Relaxed structures: P63mc InN(11-20) on R3m MoS2(0001)

1 cell of InN(11-20) on 4 of MoS2(0001), with [0001] along [10-10]; the film is strained by +3.6% and −3.8% in the plane and +0.0% along its normal. The learned potential PET-MAD placed the film on the substrate, for up to three pairs of terminations. DFT then relaxed up to 6 Å on each side of the interface, with the rest of the substrate held and the rest of the film rigid, and the same atoms of each slab alone.

The interface (26 In, 16 Mo, 26 N and 32 S atoms), relaxed in r2SCAN+rVV10:
100
Lattice="0 5.5037 0 -6.3551 0 0 0 0 60.48" pbc="T T F"
S -4.768 0.926 7.504
S -1.591 0.926 7.504
S -3.18 3.678 7.504
S -0.002 3.678 7.504
Mo -3.18 0.008 9.059
Mo -0.003 0.008 9.059
Mo -4.769 2.76 9.059
Mo -1.591 2.76 9.059
S -4.768 0.927 10.613
S -1.591 0.927 10.613
S -3.179 3.679 10.613
S -0.002 3.679 10.613
S -3.178 0 13.648
S 0 0 13.648
S -4.766 2.752 13.648
S -1.589 2.752 13.648
Mo -3.178 1.835 15.202
Mo 0 1.835 15.202
Mo -4.766 4.586 15.202
Mo -1.589 4.586 15.202
S -3.178 0 16.757
S 0 0 16.757
S -4.766 2.752 16.757
S -1.589 2.752 16.757
S -3.178 1.835 19.85
S 0 1.835 19.85
S -4.766 4.586 19.85
S -1.589 4.586 19.85
Mo -4.766 0.917 21.404
Mo -1.589 0.917 21.404
Mo -3.178 3.669 21.404
Mo 0 3.669 21.404
S -3.178 1.835 22.96
S 0 1.835 22.96
S -4.766 4.586 22.96
S -1.589 4.586 22.96
S -4.76 0.906 25.972
S -1.585 0.917 25.991
S -6.352 3.658 25.972
S -3.172 3.669 25.991
Mo -3.184 0.006 27.542
Mo -4.772 2.736 27.525
Mo -1.574 2.758 27.543
Mo -6.34 5.488 27.525
S -4.773 0.909 29.102
S -1.564 0.917 29.075
S -6.339 3.661 29.102
S -3.193 3.669 29.075
N -3.456 1.459 31.762
N -1.315 4.211 31.762
In -1.488 0.77 31.942
In -3.282 3.522 31.942
In -4.531 0.861 33.494
N -0.241 1.461 33.527
In -0.24 3.613 33.494
N -4.53 4.213 33.527
In -1.348 0.857 35.306
N -3.432 1.449 35.289
In -3.424 3.609 35.306
N -1.341 4.201 35.288
In -4.518 0.861 37.055
N -0.247 1.455 37.055
In -0.257 3.613 37.054
N -4.524 4.206 37.055
In -1.34 0.861 38.825
N -3.425 1.455 38.825
In -3.434 3.613 38.824
N -1.347 4.206 38.824
In -4.518 0.861 40.594
N -0.247 1.455 40.594
In -0.257 3.613 40.594
N -4.524 4.206 40.594
In -1.34 0.861 42.364
N -3.425 1.455 42.364
In -3.434 3.613 42.363
N -1.347 4.206 42.363
In -4.518 0.861 44.133
N -0.247 1.455 44.134
In -0.257 3.613 44.133
N -4.524 4.206 44.133
In -1.34 0.861 45.903
N -3.425 1.455 45.903
In -3.434 3.613 45.902
N -1.347 4.206 45.903
In -4.518 0.861 47.672
N -0.247 1.455 47.673
In -0.257 3.613 47.672
N -4.524 4.206 47.672
In -1.347 0.851 49.41
N -3.433 1.444 49.449
In -3.425 3.604 49.41
N -1.339 4.196 49.45
In -4.534 0.855 51.248
N -0.249 1.456 51.201
In -0.239 3.608 51.25
N -4.525 4.207 51.2
In -1.531 0.739 52.747
In -3.242 3.489 52.744
N -3.467 1.456 53
N -1.306 4.208 53.001

The strained slab of P63mc InN(11-20) alone (26 In and 26 N atoms), relaxed in r2SCAN+rVV10:
52
Lattice="0 5.5037 0 -6.3551 0 0 0 0 34.56" pbc="T T F"
N -3.462 1.454 6.646
N -1.312 4.206 6.646
In -1.513 0.749 6.871
In -3.26 3.501 6.871
In -4.528 0.859 8.397
N -0.243 1.458 8.443
In -0.245 3.611 8.396
N -4.53 4.209 8.443
In -1.347 0.856 10.223
N -3.434 1.446 10.203
In -3.426 3.607 10.223
N -1.34 4.198 10.202
In -4.518 0.862 11.972
N -0.248 1.457 11.972
In -0.257 3.615 11.971
N -4.525 4.208 11.972
In -1.341 0.862 13.742
N -3.425 1.457 13.742
In -3.435 3.615 13.741
N -1.347 4.208 13.741
In -4.518 0.862 15.511
N -0.248 1.457 15.511
In -0.257 3.615 15.511
N -4.525 4.208 15.511
In -1.341 0.862 17.281
N -3.425 1.457 17.281
In -3.435 3.615 17.28
N -1.347 4.208 17.28
In -0.257 3.615 19.05
N -4.525 4.208 19.05
In -4.518 0.862 19.05
N -0.248 1.457 19.051
In -1.341 0.862 20.82
N -3.425 1.457 20.82
In -3.435 3.615 20.819
N -1.347 4.208 20.82
In -4.518 0.862 22.589
N -0.248 1.457 22.59
In -0.257 3.615 22.589
N -4.525 4.208 22.589
In -1.348 0.853 24.327
In -3.426 3.606 24.327
N -3.433 1.446 24.366
N -1.34 4.198 24.367
N -0.249 1.458 26.118
N -4.526 4.209 26.117
In -4.535 0.857 26.165
In -0.239 3.61 26.167
In -1.532 0.741 27.664
In -3.243 3.491 27.661
N -3.468 1.458 27.917
N -1.307 4.21 27.918
